Relaxed surfaces of AgWO3 (Pm-3m)

Miller indices refer to the conventional cell with roughly a = 3.9 Å. A slab's termination, or an adsorbate's site, needn't be the most stable one. Unless it was free, the lattice is the bulk crystal's, which may come from another functional.

A (211) slab (7 Ag, 21 O and 7 W atoms, net moment 0.8 μB), relaxed in r2SCAN with the first 15 atoms held:
35
Lattice="5.5099 0 0 0 6.7483 0 0 0 26.6694" pbc="T T F"
O 1.377 2.249 11.346
O 4.132 2.249 11.346
W 0 1.125 12.142
Ag 0 4.499 12.142
O 2.755 4.499 12.142
O 1.377 0 12.937
O 4.132 0 12.937
O 0 2.249 13.732
Ag 2.755 2.249 13.732
W 2.755 5.624 13.732
O 1.377 4.499 14.528
O 4.132 4.499 14.528
Ag 0 0 15.323
O 2.755 0 15.323
W 0 3.374 15.323
O 0.009 4.077 7.606
Ag 0.01 2.03 7.886
O 5.503 6.727 7.948
W 0.005 5.249 8.91
O 2.751 2.265 9.048
O 1.498 4.673 9.805
O 4.031 4.657 9.809
Ag 2.763 0.087 10.046
W 2.756 3.24 10.523
O 5.508 0.028 10.635
O 1.361 2.274 16.131
O 4.149 2.274 16.131
W 2.755 1.255 16.91
O 0 4.587 16.872
O 1.424 0.071 17.898
O 4.084 0.071 17.9
W 0 5.765 18.233
Ag 1.458 2.955 18.951
Ag 4.052 2.955 18.951
O 0 4.841 19.745

A (111) slab (5 Ag, 15 O and 5 W atoms), relaxed in r2SCAN with the first 9 atoms held:
25
Lattice="5.5099 0 0 2.755 4.7718 0 0 0 25.9871" pbc="T T F"
Ag 2.755 1.591 11.869
O 5.51 1.591 11.869
O 4.132 3.976 11.869
O 6.887 3.976 11.869
W 5.51 3.181 12.994
Ag 0 0 14.118
O 2.755 0 14.118
O 1.377 2.386 14.118
O 4.132 2.386 14.118
Ag 5.51 0.198 7.226
O 1.406 2.171 7.278
O 4.104 2.171 7.278
Ag 5.51 3.967 7.523
W 2.755 1.767 8.339
O 1.359 0.776 9.676
O 4.151 0.776 9.676
O 2.755 3.125 9.696
W 5.51 0.055 10.645
W 2.755 1.585 15.216
O 1.411 0.814 16.389
O 4.099 0.814 16.389
O 2.755 3.122 16.408
W 2.755 4.76 17.251
Ag 5.51 3.21 18.022
O 2.755 4.769 18.971
